Relaxed point defects in SnTi3O8 (P2/m)

Each is one defect in a periodic cell, named by the atoms that it adds and removes. Nearby atoms may have rearranged, and its site needn't be the most stable one. Unless it was free, the lattice is the bulk crystal's, which may come from another functional.

O in place of one Ti atom (O65Sn8Ti23, charge -2), loosely relaxed in r2SCAN:
96
Lattice="0.0264 6.0273 -9.2776 -0.0264 6.0273 9.2776 9.2901 6.0273 0.0385" pbc="T T T"
Ti 4.623 8.986 -9.209
O 6.045 9.042 -7.817
O 1.311 5.991 -7.616
O 1.522 7.265 -7.083
Ti 6.913 10.536 -6.915
O 7.834 9.03 -6.059
O 7.851 12.056 -6.072
O 3.339 9.207 -5.991
O 1.046 7.405 -5.631
O 0.999 4.474 -5.543
O 5.561 7.527 -5.522
O 5.599 10.583 -5.498
Ti 4.635 6.042 -4.663
Ti 4.562 9.037 -4.733
Sn 9.279 11.982 -4.576
O 3.772 7.525 -3.735
O 3.787 10.581 -3.687
O 8.397 13.555 -3.692
O 8.318 10.499 -3.645
O 1.521 6.033 -3.22
O 1.512 9.038 -3.22
O 6.027 9.042 -3.201
O 6.061 12.07 -3.197
Ti 6.858 7.557 -2.351
Ti 2.414 4.514 -2.304
Ti 2.395 7.522 -2.333
Ti 2.44 10.544 -2.308
Ti 6.829 10.548 -2.308
Ti 6.932 13.551 -2.235
O 3.259 3.024 -1.379
O 3.266 6.027 -1.405
O 7.817 6.027 -1.44
O 3.268 9.031 -1.409
O 7.798 9.019 -1.449
O 3.287 12.045 -1.402
O 7.826 12.06 -1.433
O 7.859 15.07 -1.416
O 0.912 4.554 -1.055
O 0.978 7.544 -0.97
O 1.002 1.493 -0.894
O 5.565 4.532 -0.894
O 5.54 7.544 -0.885
O 5.546 10.526 -0.871
O 1.017 10.58 -0.881
O 5.582 13.569 -0.884
Sn 0.007 6.039 -0.011
Ti 4.674 5.993 0.009
Sn 9.226 6.04 0.018
Sn 0.042 9.045 0.024
Ti 4.661 9.03 0.015
Sn 9.254 9.058 -0.026
Ti 4.581 12.093 0.087
O 3.793 13.558 0.835
O 3.807 4.553 0.903
O 3.772 7.533 0.904
O 3.717 10.549 0.902
O 8.25 10.573 0.919
O 8.286 7.559 0.951
O 8.306 13.568 0.968
O 8.307 16.566 0.979
O 1.405 3.378 1.285
O 6.043 6.031 1.433
O 1.476 6.093 1.433
O 1.491 9.026 1.486
O 6.005 9.041 1.455
O 6.004 12.047 1.467
Ti 2.355 4.434 2.273
Ti 2.381 7.492 2.303
Ti 6.904 10.551 2.338
Ti 6.908 13.557 2.347
Ti 6.903 7.529 2.354
Ti 2.505 10.486 2.458
O 7.856 9.025 3.174
O 7.819 12.053 3.206
O 3.288 6.086 3.259
O 3.303 9.005 3.277
O 3.365 11.827 3.322
O 0.974 4.52 3.701
O 0.967 7.51 3.712
O 5.57 7.536 3.781
O 5.611 10.499 3.804
Sn 0.013 3.005 4.596
Sn -0.004 6.002 4.647
Ti 4.603 6.038 4.623
Sn -0.009 9.008 4.651
Ti 4.704 9.052 4.718
O 3.767 7.533 5.594
O 3.782 10.504 5.609
O 8.318 10.52 5.608
O 8.299 13.535 5.611
O 1.464 6.027 6.121
O 1.475 9.007 6.108
O 6.049 9.025 6.09
O 6.026 12.037 6.081
Ti 2.375 7.526 6.972
Ti 6.896 10.561 7.003

O in place of one Ti atom (O65Sn8Ti23, charge -4), loosely relaxed in r2SCAN:
96
Lattice="0.0264 6.0273 -9.2776 -0.0264 6.0273 9.2776 9.2901 6.0273 0.0385" pbc="T T T"
O 1.446 6.062 -7.787
O 6.069 9.073 -7.849
Ti 2.435 7.481 -6.978
Ti 6.959 10.516 -6.935
O 7.839 9.08 -6.057
O 7.845 12.038 -6.067
O 3.256 9.085 -5.997
O 1.002 4.533 -5.621
O 0.985 7.556 -5.586
O 5.538 7.548 -5.548
O 5.553 10.572 -5.535
Sn 0.02 6.038 -4.655
Sn 0.029 3.035 -4.639
Ti 4.635 9.031 -4.621
O 3.776 7.531 -3.75
O 3.785 10.542 -3.74
O 8.349 10.564 -3.655
O 8.32 13.561 -3.661
O 6.055 9.032 -3.265
O 1.496 6.032 -3.212
O 6.049 6.042 -3.241
O 1.481 9.03 -3.207
O 6.029 12.05 -3.204
Ti 2.404 4.535 -2.299
Ti 6.902 7.547 -2.275
Ti 2.381 7.554 -2.349
Ti 2.439 10.632 -2.33
Ti 6.861 10.553 -2.271
Ti 6.859 13.543 -2.251
O 3.233 12.077 -1.555
O 3.251 9.014 -1.453
O 7.861 9.008 -1.455
O 3.257 3.055 -1.417
O 3.251 6.039 -1.418
O 7.825 6.051 -1.43
O 7.794 12.061 -1.4
O 7.861 15.107 -1.448
O 0.956 4.539 -0.957
O 0.965 7.528 -0.963
O 0.994 10.566 -0.962
O 5.6 13.773 -0.971
O 0.996 1.522 -0.944
O 5.55 4.579 -0.907
O 5.52 7.538 -0.911
O 5.623 10.321 -0.948
Sn 0.032 9.053 -0.029
Ti 4.606 9.132 -0.034
Sn 9.285 9.05 0.022
Sn 9.284 12.065 0.046
Ti 4.639 14.953 0.031
Ti 4.677 6.024 0.055
O 3.402 10.809 0.537
O 3.737 4.578 0.93
O 3.746 7.52 0.933
O 8.365 7.526 0.982
O 8.307 10.554 0.962
O 8.347 13.597 0.976
O 3.663 13.783 0.998
O 8.345 16.578 0.958
O 6.045 6.026 1.418
O 6.165 8.942 1.36
O 1.516 9.044 1.43
O 6.104 12.1 1.433
O 1.427 3.065 1.464
O 1.461 6.033 1.458
O 4.247 10.231 1.559
Ti 6.772 10.584 2.216
Ti 2.368 4.47 2.295
Ti 2.408 7.496 2.339
Ti 2.412 10.525 2.278
Ti 6.873 13.504 2.298
Ti 6.954 7.568 2.365
O 7.794 9.035 3.22
O 7.779 12.049 3.211
O 3.264 12.063 3.227
O 3.245 6.038 3.271
O 3.162 8.969 3.369
O 0.91 7.541 3.647
O 0.944 4.533 3.687
O 5.522 7.529 3.747
O 5.525 10.54 3.751
Ti 4.667 6.025 4.6
Ti 4.688 12.045 4.634
Sn 9.242 12.064 4.645
Ti 4.588 9.034 4.69
Sn 9.259 9.05 4.675
O 3.756 10.573 5.546
O 3.78 7.543 5.566
O 8.299 10.564 5.619
O 8.298 13.577 5.599
O 1.436 6.049 6.04
O 6.027 9.079 6.029
O 1.481 9.071 6.066
Ti 2.406 7.51 6.988
Ti 6.86 10.522 7.005
Sn -0.01 6.037 9.254

O in place of one Ti atom (O65Sn8Ti23, charge -6), loosely relaxed in r2SCAN:
96
Lattice="0.0264 6.0273 -9.2776 -0.0264 6.0273 9.2776 9.2901 6.0273 0.0385" pbc="T T T"
O 6.032 9.044 -7.806
Ti 2.507 7.526 -7.048
Ti 6.892 10.476 -6.901
O 7.784 9.035 -6.027
O 3.248 9.05 -5.988
O 7.812 12.037 -6.019
O 0.963 4.474 -5.578
O 0.964 7.528 -5.57
O 5.512 7.503 -5.503
O 5.522 10.543 -5.484
Sn 0.042 5.994 -4.642
Sn 9.262 9.015 -4.576
Ti 4.667 9.001 -4.545
Sn 9.233 15.024 -4.543
O 3.755 7.489 -3.697
O 3.763 10.509 -3.677
O 8.311 10.532 -3.646
O 8.448 13.452 -3.513
O 6.029 8.979 -3.251
O 1.515 5.977 -3.175
O 1.492 8.983 -3.164
O 5.999 12.067 -3.17
Ti 2.355 4.471 -2.256
Ti 2.351 7.532 -2.321
Ti 6.779 13.608 -2.292
Ti 6.891 7.47 -2.195
Ti 2.454 10.579 -2.232
Ti 6.871 10.59 -2.234
O 3.239 5.976 -1.372
O 7.799 5.995 -1.404
O 3.234 8.988 -1.383
O 7.835 8.968 -1.432
O 3.195 12.042 -1.44
O 7.806 11.993 -1.397
O 7.828 15.072 -1.41
O 3.118 2.99 -1.309
O 5.595 10.307 -0.959
O 0.924 1.47 -0.927
O 0.912 4.5 -0.926
O 0.943 7.492 -0.92
O 5.522 7.487 -0.88
O 0.961 10.51 -0.922
O 5.635 4.624 -0.696
O 5.801 13.441 -0.633
Ti 4.8 14.857 -0.208
Ti 4.646 9.12 0.025
Ti 4.582 5.965 0.091
Sn 9.245 9.005 0.056
Sn 9.254 12.03 0.081
Sn 9.27 15.038 0.051
Sn 9.275 18.039 0.059
O 3.692 4.583 0.981
O 3.72 7.491 0.971
O 8.29 7.485 0.99
O 3.668 10.32 1.004
O 8.259 10.513 0.98
O 8.281 13.544 1.004
O 3.685 13.791 0.965
O 8.304 16.546 1.01
O 1.403 3.027 1.473
O 1.408 5.998 1.501
O 5.997 6.022 1.518
O 1.411 8.986 1.488
O 6.01 8.987 1.467
O 1.477 12.027 1.451
O 6.01 11.991 1.576
Ti 2.35 4.471 2.319
Ti 2.451 10.519 2.329
Ti 6.817 10.533 2.348
Ti 6.787 13.459 2.294
Ti 6.874 7.497 2.391
Ti 2.405 7.584 2.359
O 7.822 8.991 3.191
O 3.257 12.033 3.25
O 3.202 6.004 3.315
O 3.209 8.989 3.308
O 7.785 12.011 3.259
O 0.922 4.471 3.729
O 0.924 7.516 3.714
O 5.479 7.481 3.786
O 5.467 10.512 3.78
Ti 4.573 6.011 4.61
Ti 4.619 12.001 4.653
Sn 9.27 12.029 4.683
Ti 4.809 9.001 4.986
O 6.662 9.006 5.45
O 3.731 7.507 5.595
O 3.735 10.525 5.592
O 8.278 13.523 5.63
O 8.416 10.572 5.749
O 1.461 6.014 6.087
O 1.433 9.031 6.105
O 5.991 11.975 6.067
Ti 6.779 10.414 6.947
Ti 2.348 7.459 7.025
O 5.295 8.996 7.034

O in place of one Ti atom (O65Sn8Ti23, charge -1, atomic moments summing to 0.9 μB), loosely relaxed in r2SCAN:
96
Lattice="0.0264 6.0273 -9.2776 -0.0264 6.0273 9.2776 9.2901 6.0273 0.0385" pbc="T T T"
Ti 4.615 8.987 -9.206
O 6.053 9.052 -7.835
O 1.36 6.148 -7.58
O 1.702 7.281 -6.963
Ti 6.912 10.536 -6.919
O 7.845 12.057 -6.06
O 3.325 9.197 -5.989
O 1.006 7.438 -5.705
O 0.984 4.493 -5.57
O 5.558 7.533 -5.528
O 5.596 10.573 -5.506
Ti 4.589 9.025 -4.71
Sn 9.26 11.981 -4.561
O 3.764 7.53 -3.746
O 3.787 10.575 -3.695
O 8.415 13.559 -3.7
O 8.317 10.49 -3.647
O 1.518 6.036 -3.237
O 6.035 6.016 -3.199
O 1.504 9.043 -3.22
O 6.015 9.049 -3.206
O 6.063 12.072 -3.199
Ti 6.858 7.562 -2.36
Ti 2.432 4.512 -2.307
Ti 2.386 7.529 -2.334
Ti 2.45 10.555 -2.309
Ti 6.826 10.555 -2.308
Ti 6.929 13.553 -2.206
O 3.265 6.032 -1.415
O 7.787 6.038 -1.446
O 3.266 9.035 -1.414
O 7.788 9.017 -1.445
O 3.286 12.053 -1.412
O 7.836 12.052 -1.436
O 7.859 15.08 -1.413
O 0.941 4.547 -1.021
O 0.978 7.547 -0.967
O 0.99 1.498 -0.916
O 5.551 4.532 -0.893
O 5.532 7.542 -0.888
O 5.542 10.527 -0.872
O 1.028 10.593 -0.867
O 5.582 13.567 -0.882
Sn 0.009 6.036 -0.014
Ti 4.665 5.999 0.01
Sn 9.202 6.052 -0.037
Ti 4.663 9.021 0.007
Sn 0.045 9.056 0.025
Sn 9.248 9.065 -0.03
Ti 4.574 12.079 0.09
O 3.794 13.555 0.836
O 3.776 4.545 0.9
O 3.765 7.529 0.905
O 3.703 10.548 0.905
O 8.264 10.573 0.93
O 8.319 7.551 0.97
O 8.311 13.571 0.962
O 8.358 16.596 1
O 1.38 3.246 1.34
O 6.045 6.029 1.427
O 1.466 6.054 1.432
O 6.013 9.037 1.449
O 1.495 9.012 1.484
O 6.005 12.045 1.461
Ti 2.368 4.403 2.302
Ti 2.363 7.452 2.283
Ti 6.901 10.552 2.333
Ti 6.912 13.557 2.336
Ti 6.906 7.527 2.357
Ti 2.522 10.421 2.475
O 7.85 9.026 3.19
O 7.816 12.059 3.202
O 7.809 15.058 3.21
O 3.28 6.05 3.251
O 3.309 8.981 3.277
O 3.355 11.805 3.325
O 0.957 4.519 3.707
O 0.972 7.515 3.701
O 5.567 7.53 3.774
O 5.608 10.497 3.8
Sn -0.007 6.027 4.64
Ti 4.608 6.036 4.624
Sn -0.008 9.004 4.637
Ti 4.609 12.067 4.606
Ti 4.721 9.046 4.723
Sn 9.266 9.072 4.682
O 3.764 7.529 5.578
O 3.784 10.498 5.605
O 8.302 10.56 5.619
O 8.292 13.546 5.608
O 1.462 6.026 6.11
O 1.474 9.02 6.092
O 6.057 9.015 6.09
Ti 2.367 7.531 6.949
Ti 6.864 10.568 7.001
O 3.235 9.044 7.884

O in place of one Ti atom (O65Sn8Ti23, charge -3, atomic moments summing to 0.9 μB), loosely relaxed in r2SCAN:
96
Lattice="0.0264 6.0273 -9.2776 -0.0264 6.0273 9.2776 9.2901 6.0273 0.0385" pbc="T T T"
O 1.457 6.06 -7.774
O 6.059 9.064 -7.844
Ti 2.443 7.537 -6.953
Ti 6.961 10.527 -6.923
O 7.84 9.077 -6.057
O 7.841 12.042 -6.06
O 3.249 6.045 -6.014
O 3.262 9.088 -6.009
O 0.972 4.545 -5.572
O 0.968 7.553 -5.572
O 5.542 7.54 -5.55
O 5.552 10.569 -5.534
Ti 4.665 9.027 -4.631
Sn 9.292 9.047 -4.59
Sn 9.273 12.09 -4.581
O 3.772 7.53 -3.761
O 3.785 10.548 -3.75
O 8.333 10.557 -3.656
O 8.313 13.587 -3.643
O 6.058 9.023 -3.258
O 1.487 6.019 -3.207
O 6.045 6.043 -3.233
O 1.483 9.036 -3.202
O 6.025 12.054 -3.207
Ti 2.382 4.509 -2.339
Ti 2.394 7.548 -2.338
Ti 6.94 7.542 -2.293
Ti 2.439 10.6 -2.338
Ti 6.864 10.565 -2.284
Ti 6.85 13.538 -2.256
O 3.303 8.985 -1.5
O 7.859 9.014 -1.455
O 3.247 12.058 -1.528
O 3.263 6.041 -1.416
O 7.836 6.047 -1.43
O 7.803 12.056 -1.416
O 7.852 15.112 -1.441
O 0.974 4.536 -0.956
O 0.972 7.54 -0.953
O 5.607 10.358 -0.952
O 1.001 10.554 -0.954
O 5.604 13.765 -0.963
O 1 1.512 -0.943
O 5.554 4.583 -0.899
O 5.554 7.534 -0.901
Ti 4.728 9.049 -0.09
Sn 0.009 3.023 -0.023
Sn 0.002 6.033 -0.011
Ti 4.637 5.967 0.033
Sn 0.014 9.06 -0.016
Sn 0.024 12.054 -0.015
Ti 4.628 14.936 0.03
O 3.248 10.546 0.469
O 3.732 4.565 0.928
O 3.742 7.548 0.924
O 8.361 7.531 0.971
O 8.331 10.551 0.959
O 8.331 13.581 0.959
O 3.667 13.738 0.996
O 8.331 16.588 0.961
O 6.033 6.042 1.428
O 6.134 8.979 1.385
O 4.164 10.423 1.425
O 1.437 3.062 1.465
O 1.464 6.048 1.454
O 1.456 9.056 1.476
O 6.109 12.057 1.471
Ti 2.351 4.504 2.306
Ti 2.413 7.549 2.293
Ti 6.925 7.552 2.322
Ti 6.897 10.589 2.296
Ti 6.846 13.507 2.265
Ti 2.302 10.59 2.414
O 7.806 9.04 3.227
O 7.822 12.053 3.221
O 3.247 6.049 3.252
O 3.205 9.04 3.288
O 0.957 4.529 3.687
O 5.527 7.541 3.746
O 0.948 7.56 3.678
O 5.513 10.548 3.726
Sn -0.003 6.039 4.61
Ti 4.628 6.028 4.595
Ti 4.648 9.039 4.664
Sn 9.264 9.055 4.683
Ti 4.681 12.046 4.671
O 3.763 7.554 5.542
O 3.756 10.564 5.541
O 8.308 10.579 5.615
O 8.304 13.558 5.608
O 1.456 6.031 6.05
O 6.026 9.087 6.032
O 1.465 9.073 6.071
Ti 2.44 7.488 7.004
Ti 6.896 10.526 7.011
O 3.236 9.067 7.862

O in place of one Sn atom (O65Sn7Ti24, charge -2), loosely relaxed in r2SCAN:
96
Lattice="0.0264 6.0273 -9.2776 -0.0264 6.0273 9.2776 9.2901 6.0273 0.0385" pbc="T T T"
Ti 4.679 9.042 -9.223
O 6.021 8.997 -7.818
Ti 2.322 7.468 -7.029
Ti 7 10.557 -6.984
O 3.279 6.034 -6.014
O 3.29 9.035 -6.032
O 7.795 8.987 -5.977
O 7.783 12.054 -5.99
O 0.959 4.518 -5.593
O 0.966 7.511 -5.596
O 5.546 7.515 -5.493
O 5.535 10.519 -5.477
Ti 4.632 9.005 -4.702
Ti 4.774 12.079 -4.67
Sn 0.025 9.023 -4.646
Sn 9.293 12.044 -4.584
O 3.773 7.543 -3.682
O 3.768 10.537 -3.73
O 8.35 10.532 -3.616
O 8.341 13.558 -3.625
O 1.488 6.043 -3.169
O 1.505 9.028 -3.203
O 6.06 9.014 -3.181
O 6.057 12.018 -3.194
O 6.062 6.027 -3.138
Ti 2.471 10.574 -2.423
Ti 2.381 4.488 -2.269
Ti 2.384 7.527 -2.297
Ti 6.883 7.608 -2.325
Ti 6.924 13.582 -2.264
Ti 6.927 10.573 -2.244
O 3.261 6.048 -1.369
O 7.824 9.016 -1.403
O 3.219 9.085 -1.357
O 3.273 11.993 -1.385
O 7.817 12.039 -1.393
O 7.748 15.026 -1.381
O 0.652 10.578 -1.232
O 1.213 1.713 -0.933
O 0.97 4.507 -0.927
O 5.553 4.537 -0.859
O 5.568 7.517 -0.856
O 0.932 7.587 -0.927
O 5.548 10.535 -0.87
O 5.529 13.529 -0.877
Sn 0.016 6.024 0.023
Ti 4.694 6.02 0.002
Ti 4.676 12.054 0.041
Ti 4.602 9.047 0.06
Sn 9.287 8.952 0.069
Sn 9.235 15.142 0.075
O 3.747 4.501 0.921
O 3.744 7.547 0.918
O 3.763 10.541 0.931
O 3.739 13.565 0.893
O 8.25 7.551 1.013
O 8.326 10.529 0.99
O 8.321 13.558 1.007
O 8.259 16.499 1.11
O 1.484 9.056 1.418
O 6.014 12.048 1.444
O 1.465 3.024 1.496
O 1.496 6.022 1.465
O 5.972 6.014 1.468
O 5.989 9.065 1.457
O 1.537 12.037 1.464
Ti 7 7.508 2.246
Ti 2.407 4.508 2.34
Ti 2.401 7.521 2.342
Ti 2.294 10.586 2.273
Ti 6.89 10.509 2.365
Ti 6.928 13.563 2.377
O 3.266 6.032 3.233
O 7.791 9.053 3.249
O 7.804 12.051 3.243
O 3.239 9.027 3.25
O 0.975 4.516 3.706
O 0.948 7.534 3.675
O 5.513 7.547 3.774
O 5.53 10.572 3.786
Sn 0 6.021 4.646
Ti 4.58 12.012 4.628
Sn 0.004 9.032 4.663
Ti 4.536 8.976 4.653
O 3.781 7.526 5.556
O 8.304 10.525 5.609
O 3.75 10.566 5.566
O 8.351 13.542 5.681
O 1.504 6.053 6.062
O 6.012 9.005 6.077
O 1.515 9.078 6.058
Ti 6.828 10.506 6.901
Ti 2.348 7.523 7.072
O 3.351 9.109 7.839
O 7.872 11.861 7.871
O 9.217 11.806 8.405

O in place of one Sn atom (O65Sn7Ti24, charge -4), loosely relaxed in r2SCAN:
96
Lattice="0.0264 6.0273 -9.2776 -0.0264 6.0273 9.2776 9.2901 6.0273 0.0385" pbc="T T T"
O 1.526 6.059 -7.755
O 5.999 9.014 -7.819
Ti 2.359 7.473 -6.963
Ti 6.994 10.563 -7.006
O 7.783 9.011 -6.02
O 3.275 9.058 -6.022
O 7.793 12.052 -6.004
O 0.943 4.533 -5.597
O 0.964 7.549 -5.556
O 5.532 7.519 -5.509
O 5.525 10.551 -5.477
Ti 4.642 6.046 -4.619
Sn 9.284 9.046 -4.606
Ti 4.644 9.134 -4.558
Sn 9.29 12.06 -4.583
Sn 9.283 15.077 -4.562
O 3.727 7.519 -3.718
O 3.752 10.545 -3.71
O 8.323 10.546 -3.644
O 8.332 13.562 -3.621
O 1.469 6.019 -3.167
O 6.006 6.042 -3.213
O 1.472 9.023 -3.155
O 6.015 9.056 -3.187
O 6.039 12.07 -3.179
Ti 2.355 4.506 -2.314
Ti 2.416 7.543 -2.265
Ti 6.927 7.512 -2.261
Ti 2.33 10.568 -2.278
Ti 6.925 10.571 -2.25
Ti 6.852 13.628 -2.317
O 0.709 11.144 -1.572
O 3.261 6.029 -1.374
O 7.679 6.075 -1.411
O 3.345 8.981 -1.427
O 7.803 9.049 -1.407
O 7.809 12.033 -1.4
O 3.312 12.06 -1.418
O 7.834 15.099 -1.408
O 1.067 1.608 -1.04
O 0.965 4.476 -0.93
O 0.944 7.537 -0.905
O 5.539 10.548 -0.859
O 5.55 13.568 -0.856
O 5.536 4.526 -0.844
O 5.532 7.537 -0.836
O 1.347 10.338 -0.56
Ti 4.606 3.006 -0.009
Sn 9.285 8.911 0.049
Ti 4.66 9.027 0.028
Ti 4.615 12.041 0.025
Ti 4.64 6.014 0.052
Sn 9.289 12.016 0.057
Sn 9.212 15.082 0.115
O 3.733 4.517 0.92
O 3.729 7.541 0.923
O 3.727 10.548 0.903
O 3.733 13.561 0.9
O 8.241 7.561 1.047
O 8.322 10.496 0.993
O 8.281 13.52 1.003
O 8.228 16.528 1.035
O 5.992 12.042 1.441
O 1.475 3.004 1.467
O 1.477 6.015 1.471
O 5.963 6.027 1.469
O 1.44 9.009 1.515
O 5.982 9.065 1.46
Ti 2.38 7.533 2.348
Ti 6.985 7.521 2.272
Ti 2.281 10.607 2.251
Ti 2.385 4.471 2.36
Ti 6.893 10.538 2.374
Ti 6.824 13.581 2.368
O 7.786 12.048 3.229
O 3.24 6.023 3.255
O 3.245 9.031 3.251
O 7.771 9.061 3.277
O 3.252 12.039 3.254
O 0.905 7.556 3.644
O 0.932 4.501 3.686
O 5.507 7.537 3.771
O 5.52 10.566 3.765
Sn -0.009 6.043 4.61
Ti 4.665 6.085 4.626
Ti 4.576 9.04 4.654
O 3.796 7.575 5.564
O 3.737 10.559 5.565
O 8.301 10.585 5.625
O 8.322 13.561 5.644
O 1.612 6.132 5.856
O 1.487 9.094 6.029
O 6.022 9.039 6.092
Ti 2.287 7.5 7.005
Ti 6.941 10.654 7.066
O 3.289 9.085 7.86

O in place of one Sn atom (O65Sn7Ti24, charge -1, atomic moments summing to 0.9 μB), loosely relaxed in r2SCAN:
96
Lattice="0.0264 6.0273 -9.2776 -0.0264 6.0273 9.2776 9.2901 6.0273 0.0385" pbc="T T T"
Ti 4.677 9.036 -9.214
O 6.02 8.997 -7.814
Ti 2.313 7.464 -7.028
Ti 6.999 10.56 -6.978
O 3.279 9.034 -6.045
O 7.796 8.987 -5.982
O 7.792 12.052 -5.995
O 0.959 4.52 -5.596
O 0.973 7.526 -5.584
O 5.547 7.513 -5.485
O 5.53 10.523 -5.491
Ti 4.623 9.006 -4.736
Sn 0.023 3.011 -4.614
Sn 0.023 9.039 -4.626
Sn 9.294 12.049 -4.584
O 3.774 7.546 -3.686
O 3.783 10.541 -3.738
O 8.348 10.54 -3.616
O 8.344 13.563 -3.622
O 1.491 6.049 -3.166
O 1.494 9.061 -3.168
O 6.036 9.053 -3.2
O 6.055 12.034 -3.198
O 6.119 6.026 -3.108
Ti 6.831 7.665 -2.361
Ti 2.521 10.57 -2.441
Ti 2.384 4.486 -2.275
Ti 2.396 7.522 -2.289
Ti 6.93 10.582 -2.254
Ti 6.933 13.537 -2.259
O 3.263 6.05 -1.366
O 7.802 9.034 -1.413
O 3.226 9.088 -1.356
O 3.278 12.011 -1.395
O 7.821 12.044 -1.388
O 7.761 15.033 -1.392
O 0.644 10.646 -1.129
O 1.126 1.654 -1.005
O 0.961 4.49 -0.933
O 5.591 4.547 -0.861
O 5.578 7.521 -0.865
O 0.925 7.585 -0.923
O 5.547 10.544 -0.873
O 5.542 13.534 -0.876
Sn 0.023 6.012 0.021
Ti 4.694 6.032 0.011
Ti 4.679 12.059 0.043
Sn 9.281 8.934 0.051
Ti 4.612 9.061 0.068
Sn 9.216 15.099 0.099
O 3.754 4.504 0.908
O 3.75 7.547 0.915
O 3.764 10.545 0.931
O 3.744 13.567 0.896
O 8.261 7.54 1.008
O 8.332 10.516 0.982
O 8.312 13.529 1.012
O 8.258 16.495 1.096
O 1.48 9.055 1.413
O 6.013 12.046 1.448
O 1.473 3.014 1.469
O 1.495 6.018 1.457
O 5.982 6.016 1.462
O 5.998 9.063 1.456
O 1.533 12.04 1.46
Ti 7.015 7.508 2.244
Ti 2.394 4.506 2.329
Ti 2.392 7.512 2.334
Ti 2.287 10.59 2.269
Ti 6.901 10.509 2.363
Ti 6.918 13.556 2.383
O 3.263 6.027 3.227
O 3.229 9.027 3.24
O 7.799 12.048 3.245
O 7.796 9.057 3.252
O 3.256 12.056 3.267
O 0.971 4.515 3.697
O 0.945 7.533 3.68
O 5.512 7.552 3.767
O 5.529 10.566 3.787
Sn -0.009 6.014 4.644
Ti 4.742 6.065 4.588
Ti 4.522 8.989 4.616
Ti 4.579 12.008 4.628
O 3.77 7.526 5.536
O 8.303 10.537 5.64
O 3.762 10.564 5.577
O 8.349 13.543 5.695
O 1.524 9.084 6.048
O 1.495 6.029 6.065
O 6.001 8.996 6.073
Ti 6.787 10.428 6.88
Ti 2.35 7.513 7.047
O 3.325 9.089 7.851
O 8.016 11.885 7.933
O 9.18 11.791 8.556

O in place of one Sn atom (O65Sn7Ti24, charge -3, atomic moments summing to 0.9 μB), loosely relaxed in r2SCAN:
96
Lattice="0.0264 6.0273 -9.2776 -0.0264 6.0273 9.2776 9.2901 6.0273 0.0385" pbc="T T T"
O 1.542 6.032 -7.761
O 6.005 9.009 -7.827
Ti 2.344 7.469 -6.972
Ti 6.992 10.568 -7.006
O 7.783 9.009 -6.026
O 3.276 9.059 -6.026
O 7.79 12.049 -6
O 0.945 4.536 -5.579
O 0.967 7.553 -5.551
O 5.528 7.524 -5.504
O 5.528 10.549 -5.49
Ti 4.626 6.024 -4.6
Sn 9.274 9.042 -4.602
Ti 4.703 9.084 -4.616
Sn 9.28 12.072 -4.577
Sn 9.289 15.086 -4.553
O 3.721 7.531 -3.717
O 3.781 10.543 -3.716
O 8.326 10.548 -3.639
O 8.336 13.575 -3.613
O 1.461 6.037 -3.156
O 6.001 6.04 -3.22
O 6.017 9.061 -3.197
O 6.044 12.071 -3.186
O 1.469 9.09 -3.13
Ti 2.477 10.601 -2.381
Ti 2.354 4.523 -2.309
Ti 6.927 7.508 -2.256
Ti 2.413 7.558 -2.269
Ti 6.919 10.572 -2.258
Ti 6.861 13.624 -2.307
O 0.645 11.105 -1.495
O 3.242 6.045 -1.373
O 7.656 6.07 -1.406
O 3.34 9.017 -1.445
O 7.796 9.044 -1.406
O 7.809 12.04 -1.399
O 3.285 12.051 -1.421
O 7.826 15.101 -1.382
O 1.025 1.53 -1.063
O 0.957 4.459 -0.935
O 5.515 4.526 -0.854
O 0.932 7.576 -0.888
O 5.534 10.555 -0.86
O 5.535 13.562 -0.864
O 5.518 7.54 -0.845
O 1.314 10.371 -0.621
Sn 0.001 2.859 -0.007
Ti 4.603 3.01 -0.002
Sn 0.003 5.982 0.008
Ti 4.666 9.037 0.042
Ti 4.634 12.049 0.049
Ti 4.641 6.028 0.055
Sn 9.171 15.062 0.175
O 3.73 4.516 0.917
O 3.724 7.549 0.918
O 3.718 10.545 0.898
O 3.731 13.556 0.901
O 8.26 7.55 1.048
O 8.33 10.484 0.988
O 8.272 13.485 1.022
O 8.239 16.551 1.038
O 5.987 12.039 1.448
O 1.478 2.993 1.452
O 1.477 6.017 1.461
O 5.964 6.028 1.461
O 1.44 9.024 1.507
O 5.992 9.063 1.454
Ti 2.375 7.525 2.343
Ti 7.001 7.519 2.262
Ti 2.306 10.601 2.297
Ti 2.391 4.472 2.36
Ti 6.917 10.53 2.376
Ti 6.828 13.578 2.366
O 7.776 12.043 3.241
O 3.244 6.023 3.251
O 3.243 9.025 3.256
O 7.775 9.063 3.281
O 3.254 12.044 3.265
O 0.906 7.556 3.645
O 0.929 4.503 3.676
O 5.515 7.545 3.763
O 5.512 10.561 3.767
Sn -0.005 6.039 4.615
Ti 4.684 6.105 4.611
Ti 4.593 9.036 4.646
O 3.802 7.565 5.56
O 3.73 10.558 5.57
O 8.326 13.555 5.648
O 8.332 10.591 5.664
O 1.627 6.117 5.864
O 1.482 9.093 6.036
O 6.023 9.04 6.091
Ti 2.283 7.531 6.988
Ti 6.912 10.645 7.061
O 3.262 9.078 7.867
